Relaxed structures from a DFT study of Al at the coincidence interface of Cu(111) with Si-terminated 3C-SiC(111)

They can include metastable forms and reference structures, such as a clean host or a free molecule. Learned potentials proposed many of the starting structures, and made any amorphous part.

A periodic cell (AlC36Cu90Si36), relaxed in r2SCAN with the first 31 atoms held:
163
Lattice="8.8487 2.1895 0 -6.3205 6.5684 0 0 0 24.6907" pbc="T T T"
Si -6.311 6.565 21.035
Si -2.102 2.193 21.056
Si 0.854 2.906 21.062
Si 3.801 3.646 21.059
Si -4.214 4.379 21.062
Si -1.255 5.106 21.078
Si 1.691 5.828 21.056
Si -3.354 7.295 21.056
Si -0.404 8.031 21.062
C 4.23 1.941 21.624
C 2.111 4.128 21.624
C 5.064 4.869 21.624
C 1.278 1.195 21.674
C 7.186 2.686 21.674
C -0.829 3.401 21.689
C -2.945 5.589 21.689
C 0.008 6.327 21.689
C 2.941 7.057 21.674
Cu 1.317 2.078 23.549
Cu -1.25 2.238 23.498
Cu 6.401 2.279 23.549
Cu -0.014 4.308 23.487
Cu -2.566 4.429 23.487
Cu -3.741 6.535 23.498
Cu 1.226 6.544 23.498
Cu -6.311 6.565 23.499
Cu -1.185 6.579 23.487
Cu 3.686 6.581 23.549
Cu 3.895 2.175 23.578
Cu 2.481 4.3 23.578
Cu 5.029 4.463 23.578
Cu -0.009 1.454 0.899
Cu 2.555 1.46 0.906
Cu 5.097 1.459 0.901
Cu 1.254 3.619 0.902
Cu 3.799 3.649 0.917
Cu -1.281 3.652 0.877
Cu 6.317 3.666 0.908
Cu 0.015 5.815 0.876
Cu 2.526 5.822 0.906
Cu -5.044 5.856 0.897
Cu -2.505 5.856 0.876
Cu 5.048 5.867 0.902
Cu 1.284 8.016 0.899
Cu 1.276 0.734 2.958
Cu -2.528 2.93 2.962
Cu -0.003 2.917 2.961
Cu 2.536 2.915 2.97
Cu 5.068 2.923 2.97
Cu 7.591 2.923 2.959
Cu -3.78 5.122 2.957
Cu -1.254 5.11 2.951
Cu 1.269 5.099 2.958
Cu 3.797 5.113 2.97
Cu -2.505 7.301 2.957
Cu 0.019 7.293 2.956
Cu 2.54 7.3 2.957
Cu 0.011 0.005 5.003
Cu -1.266 2.199 5.024
Cu 1.272 2.187 5.02
Cu 3.81 2.193 5.024
Cu 6.331 2.196 5.015
Cu -2.518 4.389 5.031
Cu 0.008 4.377 5.031
Cu 2.535 4.369 5.021
Cu 5.059 4.388 5.026
Cu -3.768 6.578 5.014
Cu -1.244 6.572 5.027
Cu 1.276 6.56 5.011
Cu 3.803 6.572 5.013
Cu -5.034 5.852 7.045
Cu 1.274 8.027 7.043
Cu 0.001 1.465 7.058
Cu 2.554 1.469 7.079
Cu 5.082 1.473 7.092
Cu 1.274 3.633 7.094
Cu 3.802 3.65 7.098
Cu -1.263 3.657 7.104
Cu 6.317 3.663 7.083
Cu 0.014 5.831 7.096
Cu 2.539 5.82 7.069
Cu 5.059 5.848 7.095
Cu -2.505 5.854 7.098
Cu 1.281 0.762 9.103
Cu -0.016 2.912 9.145
Cu 7.574 2.927 9.104
Cu -3.765 5.142 9.144
Cu 0.02 7.287 9.149
Al 2.551 7.294 9.107
Cu -2.546 2.94 9.167
Cu 2.55 2.92 9.175
Cu 5.069 2.933 9.176
Cu -1.253 5.112 9.188
Cu 1.27 5.066 9.164
Cu 3.802 5.096 9.182
Cu -2.491 7.325 9.159
Cu 0.01 0.032 11.128
Cu 6.323 2.134 11.217
Cu -1.319 2.164 11.19
Cu 1.218 2.245 11.203
Cu 1.315 6.534 11.201
Cu 3.865 6.601 11.221
Cu -3.78 6.655 11.187
Cu 3.789 2.207 11.341
Cu -2.524 4.41 11.28
Cu -0.024 4.375 11.277
Cu -1.241 6.564 11.275
Cu 2.542 4.395 11.362
Cu 5.068 4.373 11.356
Si -1.251 5.104 13.435
Si -6.307 6.561 13.448
Si 2.951 0.732 13.451
Si 0.844 2.931 13.452
Si 3.806 3.644 13.472
Si -4.178 4.373 13.457
Si 6.753 4.357 13.452
Si 1.714 5.841 13.455
Si -0.419 8.004 13.455
C 1.269 1.222 14.106
C 4.222 1.938 14.115
C 7.17 2.657 14.108
C -0.841 3.401 14.11
C 2.118 4.135 14.114
C 5.074 4.856 14.118
C -2.93 5.599 14.114
C 0.018 6.311 14.114
C 2.978 7.052 14.112
Si 1.273 1.217 16
Si 4.223 1.941 16.015
Si 7.172 2.665 16.002
Si -0.835 3.401 16.007
Si 2.12 4.133 16.015
Si 5.07 4.857 16.016
Si -2.935 5.594 16.008
Si 0.014 6.318 16.009
Si 2.968 7.051 16.002
C -0.414 1.697 16.627
C 2.537 2.429 16.635
C 5.49 3.155 16.637
C -2.518 3.891 16.638
C 0.431 4.615 16.638
C 3.384 5.349 16.636
C -4.622 6.082 16.628
C -1.67 6.807 16.639
C 1.28 7.534 16.629
Si -0.412 1.699 18.521
Si 2.539 2.427 18.532
Si 5.489 3.159 18.532
Si -2.52 3.891 18.536
Si 0.43 4.614 18.536
Si 3.38 5.348 18.532
Si -4.623 6.079 18.521
Si -1.671 6.808 18.537
Si 1.275 7.536 18.521
C 3.803 3.645 19.146
C -6.31 6.565 19.143
C -2.092 2.188 19.152
C 0.85 2.907 19.155
C -4.208 4.381 19.154
C -1.254 5.105 19.17
C 1.691 5.837 19.152
C -3.361 7.289 19.152
C -0.402 8.025 19.155

A periodic cell (AlC36Cu90Si36), relaxed in r2SCAN with the first 31 atoms held:
163
Lattice="8.8487 2.1895 0 -6.3205 6.5684 0 0 0 24.6907" pbc="T T T"
Si -6.311 6.565 21.035
Si -2.102 2.193 21.056
Si 0.854 2.906 21.062
Si 3.801 3.646 21.059
Si -4.214 4.379 21.062
Si -1.255 5.106 21.078
Si 1.691 5.828 21.056
Si -3.354 7.295 21.056
Si -0.404 8.031 21.062
C 4.23 1.941 21.624
C 2.111 4.128 21.624
C 5.064 4.869 21.624
C 1.278 1.195 21.674
C 7.186 2.686 21.674
C -0.829 3.401 21.689
C -2.945 5.589 21.689
C 0.008 6.327 21.689
C 2.941 7.057 21.674
Cu 1.317 2.078 23.549
Cu -1.25 2.238 23.498
Cu 6.401 2.279 23.549
Cu -0.014 4.308 23.487
Cu -2.566 4.429 23.487
Cu -3.741 6.535 23.498
Cu 1.226 6.544 23.498
Cu -6.311 6.565 23.499
Cu -1.185 6.579 23.487
Cu 3.686 6.581 23.549
Cu 3.895 2.175 23.578
Cu 2.481 4.3 23.578
Cu 5.029 4.463 23.578
Cu -0.004 1.451 0.897
Cu 2.561 1.458 0.907
Cu 5.103 1.456 0.901
Cu -1.275 3.649 0.873
Cu 1.26 3.617 0.899
Cu 3.806 3.646 0.918
Cu 6.323 3.662 0.907
Cu 0.022 5.813 0.873
Cu 2.534 5.818 0.904
Cu -5.038 5.854 0.896
Cu -2.5 5.855 0.872
Cu 5.054 5.865 0.899
Cu 1.29 8.012 0.897
Cu -1.243 5.106 2.941
Cu 1.285 0.729 2.957
Cu -2.515 2.923 2.956
Cu 0.009 2.91 2.952
Cu 2.549 2.911 2.969
Cu 5.082 2.914 2.972
Cu 7.604 2.912 2.96
Cu -3.768 5.119 2.952
Cu 1.284 5.095 2.951
Cu 3.813 5.109 2.97
Cu -2.496 7.296 2.956
Cu 0.032 7.287 2.955
Cu 2.554 7.294 2.955
Cu -1.248 2.184 5.011
Cu 1.287 2.179 5.014
Cu 3.825 2.185 5.026
Cu 6.351 2.181 5.024
Cu -2.503 4.381 5.013
Cu 0.026 4.369 5.007
Cu 2.557 4.364 5.017
Cu 5.08 4.376 5.027
Cu -6.294 6.558 5.009
Cu -3.759 6.573 5.012
Cu -1.23 6.565 5.015
Cu 1.299 6.551 5.006
Cu 3.825 6.567 5.015
Cu 0.023 1.443 7.05
Cu 2.572 1.461 7.083
Cu 5.102 1.459 7.096
Cu -1.239 3.643 7.065
Cu 1.299 3.625 7.069
Cu 3.828 3.641 7.102
Cu 6.346 3.649 7.083
Cu -5.014 5.841 7.061
Cu -2.488 5.847 7.073
Cu 0.042 5.823 7.063
Cu 2.573 5.818 7.063
Cu 5.088 5.842 7.087
Cu 1.304 8.003 7.059
Cu 1.301 0.74 9.107
Cu 0.014 2.881 9.103
Cu 7.607 2.884 9.097
Cu -3.737 5.138 9.134
Cu -1.229 5.109 9.123
Cu 1.326 5.071 9.111
Cu 0.066 7.262 9.14
Cu 2.596 7.278 9.098
Cu -2.513 2.929 9.152
Cu 2.577 2.906 9.18
Cu 5.1 2.92 9.182
Cu 3.84 5.102 9.163
Cu -2.46 7.311 9.16
Al 0.04 4.348 11.144
Cu -6.281 6.554 11.113
Cu -1.294 2.118 11.166
Cu 6.354 2.092 11.208
Cu 1.244 2.222 11.233
Cu 1.389 6.508 11.178
Cu -3.752 6.64 11.181
Cu 3.917 6.596 11.193
Cu -2.474 4.398 11.266
Cu 2.624 4.389 11.318
Cu 5.115 4.353 11.345
Cu -1.211 6.546 11.27
Cu 3.818 2.188 11.359
Si 2.941 0.737 13.447
Si -4.187 4.377 13.446
Si 6.752 4.365 13.438
Si -0.428 8.005 13.448
Si 2.531 8.751 13.438
Si 0.847 2.926 13.486
Si 3.8 3.652 13.468
Si -1.272 5.115 13.475
Si 1.703 5.842 13.459
C 1.26 1.216 14.113
C 4.214 1.942 14.111
C 7.163 2.661 14.1
C -0.845 3.406 14.117
C 2.115 4.139 14.125
C 5.072 4.864 14.111
C -2.949 5.606 14.122
C 0.01 6.315 14.122
C 2.969 7.054 14.106
Si 1.266 1.216 16.007
Si 4.217 1.944 16.013
Si 7.167 2.668 15.997
Si -0.84 3.404 16.012
Si 2.116 4.137 16.02
Si 5.066 4.862 16.011
Si -2.945 5.599 16.015
Si 0.009 6.321 16.015
Si 2.962 7.053 16.001
C -0.42 1.699 16.628
C 2.532 2.43 16.637
C 5.486 3.158 16.632
C -2.523 3.894 16.639
C 0.427 4.618 16.642
C 3.381 5.352 16.636
C -4.63 6.083 16.633
C -1.676 6.81 16.64
C 1.275 7.538 16.628
Si -0.416 1.7 18.522
Si 2.536 2.428 18.533
Si 5.486 3.161 18.53
Si -2.523 3.893 18.538
Si 0.428 4.616 18.539
Si 3.378 5.35 18.532
Si -4.627 6.08 18.524
Si -1.674 6.81 18.538
Si 1.273 7.538 18.522
C 3.8 3.646 19.145
C -6.313 6.566 19.144
C -2.095 2.189 19.152
C 0.847 2.908 19.155
C -4.211 4.383 19.155
C -1.256 5.106 19.17
C 1.69 5.839 19.152
C -3.364 7.29 19.153
C -0.405 8.027 19.154

A slab (AlC36Cu91Si36, net moment 5.5 μB), relaxed in r2SCAN with the first 31 atoms held:
164
Lattice="8.8487 2.1895 0 -6.3205 6.5684 0 0 0 35.41" pbc="T T F"
Si -2.102 2.193 14.074
Si 0.854 2.906 14.081
Si 3.801 3.646 14.077
Si -4.214 4.379 14.081
Si -1.255 5.105 14.096
Si 1.691 5.828 14.074
Si -6.311 6.565 14.053
Si -3.354 7.295 14.074
Si -0.404 8.031 14.081
C 4.23 1.941 14.643
C 2.111 4.127 14.643
C 5.064 4.869 14.643
C 1.278 1.195 14.693
C 7.186 2.686 14.693
C -0.829 3.401 14.708
C -2.944 5.589 14.708
C 0.008 6.327 14.708
C 2.941 7.057 14.693
Cu -1.25 2.238 16.516
Cu -0.014 4.308 16.505
Cu -2.566 4.429 16.505
Cu -3.741 6.535 16.516
Cu 1.226 6.544 16.516
Cu -6.311 6.565 16.517
Cu -1.185 6.579 16.505
Cu 1.317 2.078 16.568
Cu 3.895 2.175 16.596
Cu 6.401 2.278 16.568
Cu 2.481 4.3 16.596
Cu 5.029 4.463 16.596
Cu 3.686 6.581 16.568
Al 5.065 4.862 4.779
Si 0.85 2.921 6.514
Si 3.813 3.657 6.489
Si 6.735 4.381 6.486
Si -1.258 5.102 6.502
Si 1.698 5.833 6.504
Si 4.649 6.549 6.486
Si -6.314 6.563 6.512
Si -3.356 7.294 6.514
Si -0.414 8.028 6.504
C 1.274 1.213 7.104
C 4.222 1.946 7.111
C 7.171 2.676 7.104
C -0.837 3.4 7.109
C 2.119 4.131 7.111
C -2.942 5.59 7.109
C 0.009 6.321 7.104
C 2.962 7.051 7.104
C 5.066 4.863 7.207
Si 1.273 1.213 9.02
Si 4.225 1.945 9.021
Si 7.17 2.674 9.015
Si -0.837 3.403 9.019
Si 2.118 4.133 9.021
Si -2.939 5.59 9.019
Si 0.009 6.321 9.02
Si 2.96 7.049 9.015
Si 5.065 4.863 9.053
C -0.413 1.699 9.635
C 2.537 2.428 9.64
C 0.429 4.617 9.642
C -4.626 6.078 9.635
C -1.675 6.808 9.642
C 1.274 7.539 9.633
C 5.49 3.155 9.654
C -2.516 3.894 9.659
C 3.374 5.352 9.654
Si -0.413 1.701 11.537
Si 2.539 2.428 11.546
Si -4.625 6.077 11.537
Si 1.272 7.538 11.536
Si 5.489 3.158 11.551
Si -2.518 3.894 11.556
Si 0.429 4.617 11.55
Si 3.375 5.35 11.551
Si -1.673 6.808 11.55
C -2.092 2.188 12.166
C 0.85 2.909 12.166
C 3.801 3.646 12.159
C -4.209 4.381 12.169
C -1.253 5.107 12.184
C 1.688 5.84 12.167
C -6.311 6.565 12.154
C -3.363 7.289 12.163
C -0.405 8.024 12.169
Cu -0.008 1.45 18.612
Cu 2.555 1.457 18.62
Cu 5.098 1.454 18.613
Cu -1.278 3.648 18.587
Cu 1.257 3.617 18.613
Cu 3.802 3.644 18.629
Cu 6.32 3.659 18.621
Cu 0.018 5.813 18.586
Cu 2.531 5.817 18.621
Cu -5.043 5.852 18.612
Cu -2.505 5.853 18.586
Cu 5.051 5.862 18.614
Cu 1.287 8.011 18.612
Cu 1.27 0.724 20.68
Cu -2.525 2.917 20.675
Cu -0.004 2.907 20.672
Cu 2.533 2.909 20.686
Cu 5.068 2.908 20.688
Cu 7.592 2.908 20.681
Cu -3.783 5.112 20.673
Cu -1.257 5.101 20.66
Cu 1.268 5.093 20.674
Cu 3.801 5.103 20.688
Cu -2.513 7.291 20.674
Cu 0.017 7.282 20.672
Cu 2.539 7.289 20.681
Cu -1.264 2.177 22.739
Cu 1.263 2.176 22.741
Cu 3.796 2.176 22.74
Cu 6.327 2.173 22.741
Cu -2.525 4.369 22.735
Cu -0.001 4.364 22.735
Cu 2.53 4.367 22.74
Cu 5.061 4.367 22.74
Cu -3.786 6.558 22.739
Cu -1.258 6.554 22.735
Cu 1.269 6.552 22.739
Cu 3.798 6.559 22.741
Cu 2.532 8.744 22.744
Cu -0.002 1.448 24.804
Cu 2.527 1.448 24.803
Cu 5.057 1.447 24.805
Cu -1.266 3.637 24.802
Cu 1.263 3.637 24.804
Cu 3.792 3.637 24.803
Cu 6.319 3.635 24.804
Cu -5.055 5.828 24.805
Cu -2.527 5.827 24.803
Cu 0.001 5.825 24.804
Cu 2.529 5.827 24.805
Cu 5.056 5.827 24.803
Cu 1.264 8.014 24.806
Cu 1.259 0.712 26.86
Cu -2.532 2.9 26.861
Cu -0.005 2.901 26.86
Cu 2.525 2.9 26.861
Cu 5.052 2.9 26.861
Cu 7.579 2.899 26.861
Cu -3.795 5.09 26.86
Cu -1.268 5.089 26.861
Cu 1.261 5.089 26.862
Cu 3.789 5.089 26.861
Cu -2.532 7.278 26.861
Cu -0.004 7.277 26.862
Cu 2.527 7.279 26.861
Cu -1.268 2.168 28.902
Cu 1.26 2.17 28.902
Cu 3.788 2.168 28.903
Cu 6.316 2.167 28.903
Cu -2.532 4.358 28.903
Cu -0.003 4.359 28.903
Cu 2.525 4.359 28.904
Cu 5.053 4.357 28.904
Cu -3.797 6.548 28.901
Cu -1.268 6.547 28.904
Cu 1.261 6.548 28.904
Cu 3.789 6.547 28.903
Cu 2.523 8.737 28.902

A slab (AlC36Cu90Si36, net moment 6.5 μB), relaxed in r2SCAN with the first 31 atoms held:
163
Lattice="8.8487 2.1895 0 -6.3205 6.5684 0 0 0 35.41" pbc="T T F"
Si -2.102 2.193 14.074
Si 0.854 2.906 14.081
Si 3.801 3.646 14.077
Si -4.214 4.379 14.081
Si -1.255 5.105 14.096
Si 1.691 5.828 14.074
Si -6.311 6.565 14.053
Si -3.354 7.295 14.074
Si -0.404 8.031 14.081
C 4.23 1.941 14.643
C 2.111 4.127 14.643
C 5.064 4.869 14.643
C 1.278 1.195 14.693
C 7.186 2.686 14.693
C -0.829 3.401 14.708
C -2.944 5.589 14.708
C 0.008 6.327 14.708
C 2.941 7.057 14.693
Cu -1.25 2.238 16.516
Cu -0.014 4.308 16.505
Cu -2.566 4.429 16.505
Cu -3.741 6.535 16.516
Cu 1.226 6.544 16.516
Cu -6.311 6.565 16.517
Cu -1.185 6.579 16.505
Cu 1.317 2.078 16.568
Cu 3.895 2.175 16.596
Cu 6.401 2.278 16.568
Cu 2.481 4.3 16.596
Cu 5.029 4.463 16.596
Cu 3.686 6.581 16.568
Si -2.099 2.188 6.505
Si 0.851 2.918 6.505
Si 3.801 3.646 6.503
Si -4.203 4.375 6.505
Si -1.255 5.106 6.501
Si 1.693 5.834 6.505
Si -6.312 6.565 6.502
Si -3.36 7.295 6.505
Si -0.414 8.023 6.505
C 1.273 1.214 7.109
C 4.223 1.943 7.118
C 7.172 2.673 7.109
C -0.835 3.403 7.114
C 2.116 4.132 7.118
C 5.065 4.863 7.118
C -2.94 5.593 7.114
C 0.009 6.321 7.114
C 2.958 7.051 7.109
Si 1.274 1.214 9.018
Si 4.223 1.943 9.024
Si 7.171 2.673 9.018
Si -0.835 3.403 9.023
Si 2.115 4.132 9.024
Si 5.065 4.863 9.024
Si -2.939 5.593 9.023
Si 0.009 6.321 9.023
Si 2.958 7.051 9.018
C -0.412 1.699 9.636
C 2.536 2.428 9.643
C 5.489 3.16 9.643
C -2.519 3.891 9.647
C 0.429 4.618 9.647
C 3.378 5.351 9.643
C -4.627 6.079 9.636
C -1.675 6.808 9.647
C 1.273 7.539 9.636
Si -0.412 1.701 11.539
Si 2.538 2.428 11.547
Si 5.488 3.161 11.547
Si 3.378 5.349 11.547
Si -4.625 6.078 11.538
Si 1.272 7.538 11.539
Si -2.521 3.892 11.553
Si 0.429 4.616 11.553
Si -1.673 6.809 11.553
C -2.092 2.188 12.164
C 0.85 2.909 12.167
C 3.801 3.646 12.157
C -4.21 4.381 12.167
C -1.255 5.106 12.182
C 1.69 5.839 12.164
C -6.311 6.565 12.155
C -3.363 7.289 12.164
C -0.405 8.026 12.167
Cu -0.009 1.45 18.613
Cu 2.555 1.457 18.621
Cu 5.097 1.454 18.613
Cu -1.278 3.649 18.587
Cu 1.256 3.617 18.614
Cu 3.802 3.644 18.629
Cu 6.319 3.66 18.62
Cu 0.018 5.812 18.587
Cu 2.53 5.817 18.621
Cu -5.044 5.852 18.612
Cu -2.505 5.853 18.586
Cu 5.051 5.862 18.613
Cu 1.287 8.011 18.613
Cu 1.27 0.723 20.68
Cu -2.524 2.917 20.675
Cu -0.003 2.907 20.672
Cu 2.534 2.909 20.686
Cu 5.069 2.908 20.688
Cu 7.591 2.907 20.682
Cu -3.782 5.11 20.672
Cu -1.257 5.102 20.661
Cu 1.27 5.094 20.675
Cu 3.802 5.103 20.688
Cu -2.512 7.29 20.675
Cu 0.017 7.282 20.674
Cu 2.539 7.288 20.681
Cu -1.265 2.176 22.739
Cu 1.263 2.174 22.739
Cu 3.799 2.174 22.74
Cu 6.327 2.171 22.745
Cu -2.525 4.369 22.735
Cu 0 4.364 22.735
Cu 2.533 4.364 22.74
Cu 5.063 4.366 22.741
Cu 1.27 6.549 22.742
Cu -3.786 6.555 22.738
Cu -1.257 6.553 22.738
Cu 3.799 6.555 22.741
Cu 2.532 8.741 22.744
Cu -0.003 1.444 24.8
Cu 2.53 1.444 24.798
Cu 5.059 1.445 24.81
Cu -1.266 3.638 24.803
Cu 1.265 3.636 24.798
Cu 3.797 3.634 24.803
Cu 6.322 3.634 24.809
Cu -5.055 5.822 24.805
Cu -2.527 5.825 24.807
Cu 0.001 5.823 24.81
Cu 2.531 5.822 24.809
Cu 5.058 5.824 24.81
Cu 1.267 8.009 24.812
Cu 1.26 0.716 26.856
Cu -2.527 2.9 26.866
Cu 0 2.898 26.857
Cu 2.522 2.897 26.857
Cu 5.052 2.9 26.87
Cu 7.582 2.897 26.864
Cu -3.796 5.091 26.865
Cu -1.268 5.087 26.868
Cu 1.262 5.088 26.864
Cu 3.79 5.084 26.867
Cu -2.532 7.279 26.864
Cu -0.003 7.276 26.869
Cu 2.53 7.278 26.868
Cu -1.272 2.163 28.919
Cu 3.792 2.167 28.921
Cu 6.315 2.163 28.907
Cu -2.533 4.355 28.905
Cu -0.006 4.358 28.92
Cu 2.526 4.36 28.92
Cu 5.054 4.356 28.906
Cu -3.792 6.542 28.918
Cu -1.266 6.544 28.907
Cu 1.261 6.547 28.907
Cu 3.791 6.543 28.904
Cu 2.524 8.73 28.919
Al 1.26 2.167 29.049

A slab (AlC36Cu91Si36, net moment 3.6 μB), relaxed in r2SCAN with the first 31 atoms held:
164
Lattice="8.8487 2.1895 0 -6.3205 6.5684 0 0 0 35.41" pbc="T T F"
Si -2.102 2.193 14.074
Si 0.854 2.906 14.081
Si 3.801 3.646 14.077
Si -4.214 4.379 14.081
Si -1.255 5.105 14.096
Si 1.691 5.828 14.074
Si -6.311 6.565 14.053
Si -3.354 7.295 14.074
Si -0.404 8.031 14.081
C 4.23 1.941 14.643
C 2.111 4.127 14.643
C 5.064 4.869 14.643
C 1.278 1.195 14.693
C 7.186 2.686 14.693
C -0.829 3.401 14.708
C -2.944 5.589 14.708
C 0.008 6.327 14.708
C 2.941 7.057 14.693
Cu -1.25 2.238 16.516
Cu -0.014 4.308 16.505
Cu -2.566 4.429 16.505
Cu -3.741 6.535 16.516
Cu 1.226 6.544 16.516
Cu -6.311 6.565 16.517
Cu -1.185 6.579 16.505
Cu 1.317 2.078 16.568
Cu 3.895 2.175 16.596
Cu 6.401 2.278 16.568
Cu 2.481 4.3 16.596
Cu 5.029 4.463 16.596
Cu 3.686 6.581 16.568
Al -0.415 1.705 4.669
Si 0.006 0.008 6.449
Si -2.09 2.186 6.453
Si 0.843 2.912 6.453
Si 3.8 3.648 6.482
Si -4.207 4.374 6.483
Si 1.697 5.834 6.483
Si 2.936 0.736 6.562
Si 5.924 1.474 6.562
Si -1.249 5.081 6.553
C 4.222 1.945 7.112
C 2.112 4.129 7.086
C 5.069 4.862 7.086
C -2.942 5.592 7.101
C 0.011 6.321 7.101
C 2.957 7.058 7.08
C 1.265 1.216 7.157
C 7.177 2.679 7.157
C -0.833 3.397 7.162
Si 1.269 1.215 9.033
Si 4.222 1.947 9.032
Si 7.175 2.676 9.033
Si -0.834 3.399 9.037
Si 2.113 4.129 9.005
Si 5.068 4.862 9.005
Si -2.943 5.59 9.027
Si 0.013 6.32 9.028
Si 2.958 7.055 8.998
C 2.536 2.431 9.646
C 5.487 3.163 9.646
C -2.523 3.889 9.648
C 0.432 4.618 9.648
C 3.378 5.35 9.621
C -4.628 6.076 9.639
C -1.675 6.807 9.642
C 1.276 7.537 9.639
C -0.413 1.699 9.659
Si -0.412 1.701 11.547
Si 2.539 2.431 11.547
Si 5.486 3.163 11.547
Si 3.378 5.349 11.536
Si -4.626 6.075 11.539
Si 1.274 7.536 11.539
Si -2.524 3.891 11.552
Si 0.432 4.617 11.552
Si -1.673 6.808 11.553
C -2.094 2.189 12.168
C 0.851 2.91 12.17
C 3.8 3.648 12.158
C -4.211 4.379 12.167
C -1.255 5.105 12.18
C 1.692 5.838 12.164
C -6.311 6.564 12.158
C -3.363 7.289 12.162
C -0.405 8.027 12.165
Cu -0.008 1.45 18.612
Cu 2.555 1.457 18.62
Cu 5.098 1.454 18.613
Cu -1.278 3.649 18.587
Cu 1.257 3.617 18.613
Cu 3.802 3.644 18.629
Cu 6.32 3.659 18.621
Cu 0.018 5.813 18.586
Cu 2.531 5.817 18.621
Cu -5.043 5.852 18.612
Cu -2.505 5.853 18.586
Cu 5.051 5.862 18.614
Cu 1.287 8.011 18.612
Cu 1.27 0.724 20.68
Cu -2.525 2.917 20.675
Cu -0.004 2.907 20.672
Cu 2.533 2.909 20.686
Cu 5.068 2.908 20.688
Cu 7.592 2.908 20.681
Cu -3.783 5.112 20.673
Cu -1.257 5.101 20.66
Cu 1.268 5.093 20.674
Cu 3.801 5.103 20.688
Cu -2.513 7.291 20.674
Cu 0.017 7.282 20.672
Cu 2.539 7.289 20.681
Cu -1.264 2.177 22.739
Cu 1.263 2.176 22.741
Cu 3.796 2.176 22.74
Cu 6.327 2.173 22.741
Cu -2.524 4.369 22.735
Cu -0.001 4.364 22.735
Cu 2.53 4.367 22.74
Cu 5.061 4.367 22.74
Cu -3.786 6.558 22.739
Cu -1.258 6.554 22.735
Cu 1.269 6.552 22.739
Cu 3.798 6.559 22.741
Cu 2.532 8.744 22.744
Cu -0.002 1.448 24.804
Cu 2.527 1.448 24.803
Cu 5.056 1.447 24.805
Cu -1.266 3.637 24.802
Cu 1.263 3.637 24.804
Cu 3.792 3.637 24.803
Cu 6.32 3.636 24.804
Cu -5.055 5.828 24.805
Cu -2.527 5.827 24.803
Cu 0.001 5.825 24.804
Cu 2.529 5.827 24.805
Cu 5.056 5.827 24.804
Cu 1.264 8.014 24.806
Cu 1.259 0.713 26.86
Cu -2.532 2.9 26.861
Cu -0.005 2.901 26.86
Cu 2.525 2.9 26.861
Cu 5.052 2.9 26.862
Cu 7.579 2.899 26.861
Cu -3.795 5.09 26.86
Cu -1.268 5.089 26.861
Cu 1.261 5.089 26.862
Cu 3.789 5.09 26.862
Cu -2.532 7.279 26.861
Cu -0.004 7.277 26.862
Cu 2.526 7.28 26.861
Cu -1.268 2.168 28.902
Cu 1.26 2.17 28.902
Cu 3.788 2.169 28.903
Cu 6.316 2.168 28.904
Cu -2.532 4.358 28.903
Cu -0.003 4.359 28.904
Cu 2.525 4.359 28.904
Cu 5.053 4.358 28.904
Cu -3.797 6.548 28.901
Cu -1.268 6.547 28.904
Cu 1.261 6.548 28.904
Cu 3.789 6.548 28.903
Cu 2.523 8.737 28.902
